Relaxed point defects in YZnAsO (P4/nmm)

Each is one defect in a periodic cell, named by the atoms that it adds and removes. Nearby atoms may have rearranged, and its site needn't be the most stable one. Unless it was free, the lattice is the bulk crystal's, which may come from another functional.

Y in place of one As atom (As15O16Y17Zn16, charge -1, atomic moments summing to 0.8 μB), loosely relaxed in r2SCAN:
64
Lattice="-7.8754 -7.8754 0 7.8754 -7.8754 0 0 -7.8754 8.8793" pbc="T T T"
O 0.979 -12.823 0.011
O -3.018 -8.92 0.021
O 4.989 -8.941 0.04
O -2.933 -4.987 0.017
O 4.905 -4.974 0.023
O -0.985 -14.785 0.05
O -1.026 -10.922 0.08
O 2.999 -10.937 0.088
O -6.895 -8.861 0.063
O -4.937 -6.911 0.052
Y 0.99 -3.027 1.039
Y 0.983 -10.861 1.11
Y -2.941 -6.95 1.057
Y 4.885 -6.951 1.06
Y 0.966 -6.943 1.141
Y 0.974 -14.772 1.209
Y -3.021 -10.906 1.175
Y 5.006 -10.925 1.183
As -1.047 -16.788 2.75
As -4.872 -8.896 2.745
As -4.981 -12.799 2.795
As -0.992 -8.809 2.764
As 2.949 -8.795 2.76
As -0.89 -4.934 2.777
As -0.932 -12.792 2.91
As 2.952 -12.784 2.859
Zn 0.966 -16.315 4.303
Zn 4.943 -12.829 4.327
Zn 0.981 -8.693 4.315
Zn -0.926 -18.61 4.401
Zn -2.905 -16.651 4.382
Zn -2.951 -12.836 4.352
Zn -0.918 -10.798 4.388
Zn 2.905 -10.808 4.364
Zn -4.959 -10.732 4.394
Zn -3.015 -8.776 4.373
Zn -0.984 -6.852 4.413
Zn 2.914 -6.848 4.417
Zn -6.885 -12.635 4.477
Zn 2.745 -14.528 4.736
Zn -0.826 -14.583 4.839
Zn 0.94 -12.858 5.143
As 4.939 -10.854 5.945
As 1.007 -18.401 6.037
As -3.104 -14.779 6.03
As 4.989 -14.773 6.011
As -2.944 -10.843 5.955
As 1.008 -10.499 6.003
As 0.949 -6.721 6.019
Y 1.015 -15.06 6.981
Y -1.086 -12.747 7.688
Y 3.069 -12.733 7.686
Y -0.985 -20.741 7.838
Y -1.173 -16.987 7.789
Y 3.168 -17.018 7.804
Y -4.97 -16.734 7.821
Y -4.925 -12.874 7.836
Y -0.93 -8.863 7.827
O -0.913 -14.859 8.604
O 2.906 -14.866 8.599
O 0.994 -12.96 8.634
O 0.985 -16.765 8.773
O -0.951 -10.876 8.84
O 2.934 -10.865 8.841

Y in place of one As atom (As15O16Y17Zn16, charge -3, atomic moments summing to 0.7 μB), loosely relaxed in r2SCAN:
64
Lattice="-7.8754 -7.8754 0 7.8754 -7.8754 0 0 -7.8754 8.8793" pbc="T T T"
O -0.975 -14.767 0.032
O -2.92 -12.794 0
O 0.976 -12.821 0.023
O 2.955 -10.873 0.016
O -2.996 -8.86 0.012
O -6.896 -8.832 0.027
O -4.946 -6.89 0.03
O -0.984 -2.911 0.014
Y 0.959 -10.807 1.042
Y -2.938 -6.872 1.033
Y 4.881 -6.911 1.033
Y 1.003 -2.972 1.043
Y 0.973 -14.763 1.225
Y -2.954 -10.836 1.158
Y 4.923 -10.831 1.162
Y 0.954 -6.891 1.185
As -1.082 -16.744 2.742
As -4.895 -12.918 2.742
As 3.049 -12.796 2.74
As -0.943 -12.674 2.746
As -4.961 -8.969 2.736
As 2.84 -8.859 2.739
As -0.993 -8.761 2.735
As -0.864 -4.906 2.722
Zn 4.998 -12.797 4.279
Zn -4.918 -10.911 4.308
Zn -0.958 -10.747 4.338
Zn 4.853 -8.84 4.296
Zn -3.102 -8.712 4.343
Zn -0.816 -18.554 4.415
Zn -2.767 -12.948 4.392
Zn 2.8 -10.961 4.391
Zn 0.948 -8.817 4.405
Zn 2.92 -6.929 4.431
Zn -0.962 -6.842 4.384
Zn 1.029 -4.952 4.391
Zn -0.633 -15.564 4.942
Zn 2.596 -13.981 4.927
Zn 1.796 -16.419 4.971
Zn 0.178 -13.12 4.984
As -2.946 -10.816 5.905
As 4.929 -10.826 5.897
As 1.069 -18.851 6.008
As -3.08 -14.817 6.003
As 5.02 -14.711 5.962
As 0.941 -10.675 6.022
As 0.954 -6.884 6.023
Y 1 -14.77 7.089
Y -1.161 -16.891 7.716
Y 3.105 -16.923 7.718
Y -1.128 -12.613 7.724
Y 3.129 -12.642 7.701
Y -0.946 -20.726 7.787
Y -4.961 -16.689 7.795
Y -4.969 -12.835 7.793
Y -0.934 -8.822 7.79
O 0.964 -16.69 8.641
O -0.934 -14.757 8.628
O 2.915 -14.785 8.615
O 0.999 -12.854 8.635
O -4.909 -18.675 8.852
O -1.002 -18.74 8.851
O 4.949 -16.759 8.857
O -2.987 -12.791 8.856

Y in place of one Zn atom (As16O16Y17Zn15, charge +1), loosely relaxed in r2SCAN:
64
Lattice="-7.8754 -7.8754 0 7.8754 -7.8754 0 0 -7.8754 8.8793" pbc="T T T"
O -0.981 -14.764 0.013
O 0.996 -12.798 -0.001
O -0.984 -10.826 0.001
O -2.968 -8.857 0.007
O -4.923 -6.89 0.006
O -0.989 -6.889 0.025
O 2.952 -6.889 0.001
O -2.967 -4.921 0.008
O -0.985 -2.951 0.001
Y 0.964 -14.764 1.048
Y -2.965 -10.844 1.06
Y 0.989 -10.812 1.061
Y 4.91 -10.809 1.06
Y -2.945 -6.889 1.051
Y 0.988 -6.889 1.081
Y 4.913 -6.889 1.076
Y 0.988 -2.966 1.06
As -1.001 -16.75 2.806
As -1.005 -12.777 2.803
As 2.953 -12.631 2.823
As -4.922 -9.03 2.821
As -0.962 -8.878 2.803
As -0.959 -4.898 2.802
As -4.917 -12.787 2.859
As 2.96 -8.864 2.856
Zn -0.918 -6.888 4.343
Zn 0.883 -16.838 4.439
Zn -1.046 -14.762 4.351
Y 2.947 -14.76 4.405
Zn -2.954 -12.799 4.433
Zn 0.88 -12.69 4.433
Zn 5.027 -12.691 4.428
Zn -0.985 -10.825 4.432
Zn 6.892 -10.826 4.434
Zn -2.851 -8.96 4.433
Zn 0.989 -8.856 4.43
Zn 4.922 -8.855 4.432
Zn 2.953 -6.889 4.437
Zn 0.988 -4.923 4.432
Zn -4.921 -10.892 4.583
Zn 2.955 -10.763 4.572
As -2.95 -14.765 6.031
As 0.98 -6.89 6.025
As 0.946 -18.721 6.076
As 0.852 -14.76 6.069
As 5.052 -14.759 6.052
As -2.913 -10.846 6.075
As 0.948 -10.811 6.072
As 4.962 -10.809 6.073
Y -0.972 -20.67 7.802
Y -4.921 -16.726 7.792
Y -0.996 -16.728 7.806
Y 2.953 -16.733 7.81
Y -4.921 -12.806 7.792
Y -0.996 -12.8 7.807
Y 2.953 -12.796 7.81
Y -0.972 -8.858 7.801
O 2.953 -18.697 8.837
O 2.953 -10.833 8.838
O -6.88 -16.731 8.878
O 0.985 -16.719 8.866
O 4.919 -16.719 8.864
O 0.985 -12.809 8.867
O 4.918 -12.809 8.865

Zn in place of one O atom (As16O15Y16Zn17, charge +2), loosely relaxed in r2SCAN:
64
Lattice="-7.8754 -7.8754 0 7.8754 -7.8754 0 0 -7.8754 8.8793" pbc="T T T"
O -1.02 -10.793 0.01
O 2.911 -10.74 0.022
O 4.912 -8.851 0.016
O 0.947 -8.824 0.027
O 0.94 -4.961 0.021
O 4.912 -4.923 0.012
O -1.024 -2.984 0.015
O 2.894 -3.05 0.005
O 2.955 -6.892 0.059
O -1.051 -6.89 0.15
Y 1.022 -14.772 0.98
Y -3.012 -10.792 1.048
Y 0.938 -10.794 1.102
Y 4.876 -10.839 1.079
Y 0.996 -6.891 1.145
Y 4.945 -6.885 1.11
Y 0.936 -2.992 1.102
Y -2.673 -6.83 1.679
As -0.982 -16.734 2.831
As -4.941 -12.784 2.846
As -0.98 -12.801 2.819
As 2.969 -12.84 2.794
As -4.888 -8.796 2.773
As -0.972 -8.878 2.895
As 2.944 -8.863 2.854
As -0.948 -4.883 2.913
Zn 1.023 -16.694 4.371
Zn -0.914 -14.766 4.394
Zn -2.963 -12.766 4.401
Zn 1 -12.847 4.389
Zn -1.027 -10.868 4.446
Zn 2.934 -10.866 4.4
Zn -4.93 -10.783 4.388
Zn 4.913 -8.877 4.429
Zn 2.946 -6.886 4.438
Zn -1 -18.65 4.483
Zn 2.969 -14.762 4.488
Zn -6.848 -12.788 4.502
Zn 4.909 -12.793 4.459
Zn 1.008 -8.868 4.476
Zn -2.973 -8.848 4.463
Zn -0.919 -6.889 4.557
As 0.964 -18.633 6.016
As 0.989 -14.773 6.049
As -2.902 -14.749 5.968
As 0.928 -10.899 5.999
As 4.885 -10.856 6.032
As -2.991 -10.802 6.032
As 4.941 -14.759 6.065
As 1.038 -6.898 6.102
Y -5.083 -17.116 7.561
Y -5.044 -12.449 7.604
Y -1.018 -20.657 7.817
Y -1.025 -16.689 7.848
Y 2.93 -16.666 7.816
Y 2.928 -12.879 7.811
Y -1.024 -8.875 7.815
Y -1.03 -12.839 7.853
Zn -3.953 -14.809 8.206
O 1.009 -20.65 8.849
O -3.081 -16.707 8.772
O 1.001 -8.889 8.845
O -0.966 -22.641 8.876
O -3.056 -12.841 8.853

Zn in place of one O atom (As16O15Y16Zn17, charge -2), loosely relaxed in r2SCAN:
64
Lattice="-7.8754 -7.8754 0 7.8754 -7.8754 0 0 -7.8754 8.8793" pbc="T T T"
O 0.947 -8.805 0.01
O -2.997 -4.866 0.031
O 2.95 -10.682 0.107
O -1.037 -6.895 0.056
O 2.93 -6.909 0.053
O -0.951 -14.739 0.159
O 0.956 -12.635 0.176
Y -2.955 -10.886 1.036
Y -3.039 -6.935 1.026
Y 1.027 -2.902 0.984
Y 0.917 -10.72 1.148
Y 4.991 -10.737 1.051
Y 0.923 -6.871 1.182
Y 4.899 -6.907 1.151
Y 0.723 -14.598 1.58
As -0.865 -16.807 2.697
As -1.214 -9.096 2.661
As -1.026 -4.799 2.692
As 2.92 -12.839 2.826
As -4.963 -8.828 2.776
As -4.918 -12.851 2.902
As 3.075 -8.838 2.854
As -1.123 -12.812 2.971
Zn -0.841 -6.933 4.1
Zn 0.906 -8.643 4.197
Zn -0.909 -18.691 4.35
Zn 4.961 -12.873 4.295
Zn 3.008 -10.835 4.34
Zn 0.997 -16.689 4.409
Zn 0.955 -12.789 4.428
Zn -4.915 -10.829 4.377
Zn -3 -8.871 4.379
Zn 0.923 -5.04 4.411
Zn -2.861 -16.628 4.52
Zn -1.137 -14.859 4.466
Zn 2.978 -14.764 4.495
Zn -1.074 -10.787 4.477
Zn -4.971 -14.818 4.587
Zn -3.045 -12.917 4.655
As 5.085 -14.779 5.936
As 5.021 -10.911 5.925
As 0.987 -10.735 5.872
As 1.006 -18.657 5.994
As 0.932 -14.739 6.049
As -3.017 -10.815 6.086
As 1.088 -6.75 6.323
As -3.137 -14.797 6.376
Y -4.729 -17.189 7.392
Y -0.998 -16.712 7.774
Y 2.942 -16.689 7.818
Y 2.957 -12.933 7.777
Y -1.017 -12.818 7.825
Y -4.958 -12.542 7.801
Y -0.861 -8.739 7.8
Y -0.894 -20.704 7.854
Zn -5.551 -14.993 8.47
O -6.683 -16.73 8.728
O -1.004 -18.698 8.822
O -3.007 -16.819 8.801
O 4.971 -16.668 8.815
O 4.941 -12.875 8.841
O 0.969 -12.83 8.849
O 2.982 -10.987 8.799
O -0.928 -10.774 8.765

Zn in place of one O atom (As16O15Y16Zn17, charge -4), loosely relaxed in r2SCAN:
64
Lattice="-7.8754 -7.8754 0 7.8754 -7.8754 0 0 -7.8754 8.8793" pbc="T T T"
O -2.994 -12.764 0.02
O 4.883 -8.891 0.018
O 0.873 -12.823 0.09
O -0.952 -10.829 0.101
O -0.952 -2.952 0.093
O 0.876 -0.956 0.087
Zn -4.951 -6.892 0.636
Y 1.089 -6.888 1.015
Y 1.048 -10.875 1.113
Y 4.921 -10.899 1.059
Y -2.956 -10.756 1.059
Y -2.455 -6.888 1.127
Y 4.859 -6.89 1.059
Y 1.048 -2.904 1.11
Y 0.485 -14.764 1.385
As 3.033 -13.031 2.311
As -4.841 -8.629 2.322
As -4.949 -12.709 2.894
As -0.931 -8.859 2.863
As 2.935 -8.948 2.893
As -0.929 -4.918 2.864
As -1.037 -16.762 2.952
As -1.047 -12.773 2.955
Zn 1.225 -16.791 4.236
Zn 2.952 -14.764 4.18
Zn 1.232 -12.741 4.233
Zn 4.701 -12.724 4.269
Zn -3.165 -8.923 4.279
Zn 2.908 -6.892 4.397
Zn -0.976 -18.73 4.517
Zn -3.019 -16.73 4.522
Zn -6.894 -12.805 4.51
Zn -3.028 -12.797 4.523
Zn -0.979 -10.803 4.514
Zn 0.983 -8.847 4.502
Zn -1.025 -6.888 4.496
Zn -1.041 -14.764 4.572
Zn 2.861 -10.948 4.638
Zn -5.028 -10.705 4.635
As 1.046 -14.768 5.895
As 4.808 -14.759 5.905
As -3.066 -14.763 6.101
As -2.917 -10.839 6.097
As 4.969 -10.803 6.106
As 0.98 -6.892 6.093
As 0.836 -18.853 6.23
As 0.839 -10.677 6.221
Y -0.86 -16.821 7.736
Y 2.988 -16.778 7.689
Y -4.893 -16.746 7.733
Y -4.898 -12.786 7.737
Y 2.99 -12.751 7.686
Y -0.859 -12.711 7.73
Y -0.976 -20.631 7.828
Y -0.974 -8.898 7.826
O -0.744 -14.764 8.673
O 2.974 -18.727 8.819
O -2.78 -16.739 8.763
O 2.986 -14.764 8.793
O 6.732 -14.766 8.792
O -2.779 -12.789 8.757
O 2.974 -10.802 8.819
O 1.079 -16.766 8.874
O 1.079 -12.764 8.869

Zn in place of one O atom (As16O15Y16Zn17, charge +1, atomic moments summing to 0.6 μB), loosely relaxed in r2SCAN:
64
Lattice="-7.8754 -7.8754 0 7.8754 -7.8754 0 0 -7.8754 8.8793" pbc="T T T"
O -1.022 -10.79 0.005
O 2.906 -10.747 0.002
O 4.912 -8.856 0.002
O 0.952 -8.823 0.025
O 2.957 -6.89 0.042
O 0.952 -4.957 0.025
O 4.911 -4.92 0
O -1.02 -2.984 0.007
O -1.02 -6.888 0.173
Y 1.023 -14.768 0.984
Y -3.013 -10.785 1.048
Y 4.869 -10.861 1.06
Y 0.943 -10.804 1.086
Y 4.95 -6.888 1.094
Y 0.944 -2.974 1.085
Y 1.016 -6.889 1.153
Y -2.589 -6.872 1.748
As -0.984 -16.701 2.828
As -0.98 -12.824 2.82
As 2.982 -12.835 2.773
As -4.894 -8.815 2.769
As -4.906 -12.789 2.851
As -0.94 -8.93 2.901
As 2.966 -8.864 2.856
As -0.931 -4.836 2.904
Zn 1.012 -16.683 4.369
Zn -4.924 -14.764 4.448
Zn -0.981 -14.763 4.436
Zn 1.012 -12.853 4.363
Zn -2.95 -12.805 4.447
Zn 4.918 -12.775 4.444
Zn -1.015 -10.901 4.446
Zn 2.947 -10.878 4.395
Zn -4.926 -10.779 4.392
Zn -2.959 -8.873 4.45
Zn -1.001 -18.621 4.454
Zn -2.955 -16.725 4.454
Zn 2.957 -14.766 4.456
Zn -6.841 -12.773 4.48
Zn 1.024 -8.881 4.481
Zn -0.917 -6.884 4.511
As 0.953 -18.628 6.014
As 0.981 -14.766 6.046
As 4.933 -14.763 6.031
As 0.939 -10.91 6.008
As 4.902 -10.853 6.039
As -2.978 -10.803 6.039
As -2.957 -14.76 6.062
As 1.002 -6.889 6.066
Y -5.064 -17.089 7.515
Y -5.039 -12.466 7.549
Y -1.014 -20.652 7.804
Y 2.925 -16.675 7.802
Y 2.924 -12.86 7.8
Y -1.017 -8.877 7.802
Y -1.044 -16.673 7.861
Y -1.045 -12.852 7.863
Zn -4.138 -14.797 8.481
O 1.004 -20.649 8.832
O -3.087 -16.688 8.803
O -3.074 -12.833 8.822
O 1.001 -8.883 8.828
O 6.901 -14.765 8.855
O 2.901 -10.909 8.872

Zn in place of one As atom (As15O16Y16Zn17, charge +1), relaxed in r2SCAN:
64
Lattice="-7.8754 -7.8754 0 7.8754 -7.8754 0 0 -7.8754 8.8793" pbc="T T T"
O -2.954 -12.807 0.021
O -4.93 -10.829 0.019
O -0.983 -10.835 0.014
O 2.945 -10.831 0.019
O -2.957 -8.863 0.01
O 4.922 -8.853 0.022
O -2.957 -4.922 0.01
O -0.983 -2.95 0.016
O -0.988 -6.892 0.111
O 0.97 -8.867 0.156
O 2.955 -6.891 0.187
O 0.97 -4.917 0.156
Y 0.985 -14.767 0.982
Y 0.979 -10.876 1.11
Y -2.958 -10.835 1.087
Y 4.917 -10.825 1.087
Y -2.989 -6.892 1.089
Y 4.966 -6.891 1.122
Y 0.979 -2.907 1.11
Y 0.969 -6.892 1.206
As -1.024 -12.754 2.75
As 2.979 -12.756 2.745
As -4.892 -8.899 2.746
As -1.027 -16.777 2.75
As -4.897 -12.768 2.923
As -1.024 -8.871 2.923
As 2.981 -8.888 2.924
As -1.025 -4.915 2.922
Zn 0.978 -16.626 4.208
Zn -0.846 -14.762 4.24
Zn 2.902 -14.762 4.157
Zn 0.978 -12.898 4.21
Zn -6.896 -12.748 4.443
Zn 0.981 -8.909 4.443
Zn -0.998 -18.66 4.483
Zn -2.907 -16.736 4.482
Zn -4.858 -14.764 4.459
Zn -2.908 -12.792 4.48
Zn 4.878 -12.792 4.485
Zn -0.996 -10.871 4.485
Zn 2.967 -10.867 4.493
Zn -4.909 -10.789 4.493
Zn -2.997 -8.864 4.489
Zn -1.04 -6.891 4.478
As 0.983 -18.441 6.005
As -2.66 -14.765 6.019
As 4.596 -14.766 6.02
As 0.985 -11.089 6.007
As 0.984 -6.892 6.032
Zn 1.092 -14.766 6.129
As -2.951 -10.824 6.079
As 4.923 -10.832 6.078
Y -1.017 -20.644 7.797
Y -4.894 -16.773 7.795
Y -4.894 -12.763 7.795
Y -1.018 -8.892 7.798
Y -0.952 -16.714 7.896
Y 2.914 -16.69 7.92
Y -0.952 -12.822 7.896
Y 2.914 -12.844 7.919
O 0.982 -20.665 8.812
O -4.911 -14.768 8.807
O 6.881 -14.768 8.815
O 0.982 -8.87 8.812

Zn in place of one As atom (As15O16Y16Zn17, charge +3), loosely relaxed in r2SCAN:
64
Lattice="-7.8754 -7.8754 0 7.8754 -7.8754 0 0 -7.8754 8.8793" pbc="T T T"
O -0.991 -14.765 0.019
O -2.943 -12.795 0.029
O 0.987 -12.795 0.003
O -4.913 -10.815 0.049
O -0.992 -10.85 0.03
O 2.963 -10.842 0.049
O -6.888 -8.861 0.002
O 4.932 -8.862 0.027
O -4.901 -6.891 0.004
O -0.992 -2.932 0.029
O -2.958 -8.871 0.053
O -2.958 -4.91 0.053
Y 0.983 -6.891 1.021
Y 0.991 -14.766 1.063
Y -2.947 -10.836 1.118
Y 0.979 -10.817 1.07
Y 4.928 -10.819 1.118
Y -2.922 -6.89 1.074
Y 4.89 -6.892 1.057
Y 0.977 -2.962 1.07
As -4.888 -12.802 2.831
As -1.009 -8.867 2.831
As 2.991 -8.857 2.832
As -1.008 -4.911 2.831
As -0.945 -16.765 2.893
As -0.947 -12.769 2.891
As 2.916 -12.805 2.876
As -4.961 -8.857 2.875
Zn -1.171 -14.767 4.255
Zn 3.084 -14.77 4.314
Zn 0.99 -8.846 4.342
Zn 0.987 -4.935 4.346
Zn 0.99 -16.872 4.41
Zn -4.894 -14.767 4.425
Zn 0.99 -12.664 4.409
Zn -0.996 -6.889 4.412
Zn -2.974 -12.763 4.48
Zn 4.938 -12.783 4.456
Zn -4.898 -10.865 4.46
Zn 6.868 -10.871 4.508
Zn -1.005 -10.783 4.503
Zn 2.981 -10.794 4.46
Zn -2.94 -8.874 4.456
Zn 4.903 -8.891 4.484
Zn 0.942 -14.766 5.793
As 0.996 -18.718 6.049
As 4.832 -14.765 6.047
As 0.996 -10.816 6.049
As 0.99 -6.891 6.001
As -2.84 -14.76 6.063
As -2.967 -10.818 6.077
As 4.908 -10.837 6.082
Y -0.984 -20.677 7.821
Y -1.043 -16.792 7.821
Y 3.005 -16.802 7.825
Y -4.911 -16.74 7.833
Y -4.912 -12.793 7.834
Y -1.042 -12.74 7.823
Y 3.005 -12.73 7.823
Y -0.984 -8.854 7.824
O 0.979 -16.731 8.805
O -0.968 -14.766 8.798
O 2.931 -14.765 8.793
O 0.98 -12.8 8.806

Zn in place of one As atom (As15O16Y16Zn17, charge -3), relaxed in r2SCAN:
64
Lattice="-7.8754 -7.8754 0 7.8754 -7.8754 0 0 -7.8754 8.8793" pbc="T T T"
O -0.967 -14.766 0.008
O 0.984 -12.816 0.006
O -6.891 -8.841 0.007
O -4.939 -6.891 0.011
O -1.012 -6.891 0.045
O 0.984 -8.885 0.056
O 2.98 -6.892 0.065
O 0.983 -4.897 0.054
Y -2.961 -10.828 1.02
Y 4.915 -10.83 1.021
Y 0.983 -10.853 1.087
Y -2.979 -6.891 1.09
Y 0.982 -6.891 1.057
Y 4.945 -6.892 1.089
Y 0.984 -2.929 1.086
Y 0.982 -14.766 1.151
As -1.007 -16.769 2.797
As -4.925 -12.805 2.833
As -1.009 -12.764 2.792
As 2.992 -12.744 2.776
As -4.882 -8.916 2.776
As 2.951 -8.854 2.831
As -0.977 -8.85 2.828
As -0.977 -4.934 2.83
Zn -0.962 -18.685 4.418
Zn -2.924 -16.709 4.392
Zn -2.92 -12.82 4.393
Zn 4.89 -12.814 4.393
Zn -4.943 -10.809 4.43
Zn -0.957 -10.846 4.413
Zn 2.929 -10.848 4.426
Zn -2.982 -8.84 4.392
Zn 0.985 -8.836 4.412
Zn -0.979 -6.89 4.44
Zn 2.935 -6.89 4.435
Zn 0.984 -4.936 4.419
Zn 0.991 -16.589 4.606
Zn 2.799 -14.761 4.635
Zn 0.984 -12.942 4.605
Zn -0.837 -14.767 4.678
As 0.98 -18.776 6.032
As -3.033 -14.765 6.02
As 4.972 -14.765 6.015
As -2.945 -10.828 6.002
As 0.981 -10.755 6.027
As 4.926 -10.827 6.001
As 0.978 -6.886 6.044
Zn 0.997 -14.766 6.252
Y -0.974 -20.68 7.785
Y -4.926 -16.726 7.782
Y -0.93 -16.689 7.759
Y 2.905 -16.683 7.758
Y 2.905 -12.852 7.758
Y -4.927 -12.807 7.781
Y -0.931 -12.845 7.758
Y -0.973 -8.854 7.786
O -0.971 -18.7 8.835
O 2.943 -18.701 8.824
O -2.95 -16.722 8.83
O 4.919 -16.722 8.831
O -2.95 -12.81 8.83
O 4.919 -12.811 8.831
O -0.971 -10.835 8.835
O 2.943 -10.834 8.823

Zn in place of one As atom (As15O16Y16Zn17, charge +2, atomic moments summing to 0.5 μB), loosely relaxed in r2SCAN:
64
Lattice="-7.8754 -7.8754 0 7.8754 -7.8754 0 0 -7.8754 8.8793" pbc="T T T"
O -0.977 -14.766 0.02
O -2.943 -12.799 0.017
O 0.99 -12.79 0.007
O -4.919 -10.826 0.033
O -0.994 -10.841 0.012
O 2.956 -10.831 0.034
O -6.886 -8.865 0.007
O -2.966 -8.873 0.046
O 4.933 -8.857 0.016
O -4.91 -6.89 0.004
O -2.966 -4.908 0.046
O -0.994 -2.939 0.012
Y 0.976 -6.891 1.023
Y 0.99 -14.765 1.079
Y -2.95 -10.85 1.105
Y 0.972 -10.808 1.064
Y 4.925 -10.807 1.106
Y -2.934 -6.891 1.07
Y 4.916 -6.891 1.083
Y 0.973 -2.971 1.064
As -1.014 -16.74 2.846
As -4.911 -12.792 2.827
As -1.012 -12.791 2.848
As -1.005 -8.867 2.814
As 2.965 -8.87 2.827
As -1.003 -4.921 2.814
As 2.918 -12.851 2.922
As -4.959 -8.802 2.921
Zn 0.917 -16.801 4.373
Zn -4.896 -14.768 4.431
Zn -0.985 -14.765 4.442
Zn 0.919 -12.728 4.376
Zn -4.919 -10.84 4.448
Zn 2.958 -10.818 4.449
Zn 0.983 -8.864 4.352
Zn -0.954 -6.893 4.403
Zn 0.983 -4.927 4.352
Zn 3.121 -14.762 4.477
Zn -2.974 -12.796 4.459
Zn 4.963 -12.787 4.467
Zn -1.026 -10.81 4.455
Zn 6.855 -10.849 4.451
Zn -2.917 -8.865 4.466
Zn 4.903 -8.862 4.459
Zn 1.065 -14.764 5.907
As 0.967 -18.673 6.021
As 0.967 -10.862 6.024
As 1.007 -6.894 6.002
As -2.905 -14.765 6.058
As 4.989 -14.763 6.074
As -2.978 -10.826 6.061
As 4.901 -10.827 6.061
Y -0.981 -20.684 7.816
Y -1.048 -16.784 7.801
Y 2.998 -16.761 7.812
Y -4.915 -16.739 7.825
Y -4.915 -12.793 7.825
Y 2.998 -12.771 7.812
Y -1.047 -12.748 7.802
Y -0.981 -8.848 7.816
O 0.972 -16.724 8.803
O -0.978 -14.766 8.787
O 2.952 -14.766 8.848
O 0.972 -12.807 8.805

Zn in place of one Y atom (As16O16Y15Zn17, charge -1), relaxed in r2SCAN:
64
Lattice="-7.8754 -7.8754 0 7.8754 -7.8754 0 0 -7.8754 8.8793" pbc="T T T"
O -2.952 -12.791 0.02
O -4.914 -10.829 0.025
O -0.983 -10.823 0.018
O 2.961 -10.823 0.025
O -2.947 -8.861 0.019
O 0.988 -8.864 0.039
O 4.923 -8.86 0.019
O -0.986 -6.889 0.04
O 2.964 -6.889 0.043
O -2.947 -4.917 0.02
O 0.988 -4.913 0.039
O -0.982 -2.953 0.019
Zn 0.991 -14.765 0.364
Y 0.984 -10.881 1.092
Y -2.951 -10.827 1.116
Y 4.924 -10.825 1.113
Y -3.006 -6.889 1.091
Y 0.984 -6.888 1.113
Y 4.979 -6.888 1.094
Y 0.985 -2.897 1.093
As -1.007 -16.754 2.849
As -1.004 -12.776 2.844
As 2.979 -12.778 2.841
As -4.892 -8.878 2.846
As -4.915 -12.793 2.863
As -0.985 -8.863 2.867
As 2.959 -8.861 2.865
As -0.988 -4.914 2.866
Zn 0.988 -16.723 4.382
Zn -0.975 -14.762 4.407
Zn 2.94 -14.764 4.405
Zn -6.889 -12.783 4.438
Zn -2.939 -12.78 4.443
Zn 0.987 -12.807 4.378
Zn 4.909 -12.779 4.446
Zn 0.986 -8.87 4.444
Zn -1.01 -18.688 4.474
Zn -2.944 -16.749 4.451
Zn -4.91 -14.764 4.462
Zn -4.899 -10.814 4.466
Zn -1.005 -10.844 4.471
Zn 2.969 -10.843 4.463
Zn -2.96 -8.876 4.452
Zn -1 -6.889 4.464
As 0.984 -18.681 6.042
As -2.931 -14.763 6.044
As 0.982 -14.763 6.031
As 4.893 -14.764 6.044
As 0.984 -10.852 6.041
As 0.983 -6.888 6.035
As -2.956 -10.832 6.101
As 4.912 -10.827 6.101
Y -1.002 -20.647 7.787
Y -4.891 -16.758 7.785
Y -0.973 -16.727 7.829
Y 2.955 -16.728 7.829
Y -4.891 -12.77 7.787
Y -0.973 -12.8 7.832
Y 2.955 -12.8 7.831
Y -1.002 -8.881 7.786
O 0.988 -20.652 8.813
O -4.903 -14.765 8.817
O 6.881 -14.765 8.821
O 0.989 -8.877 8.813
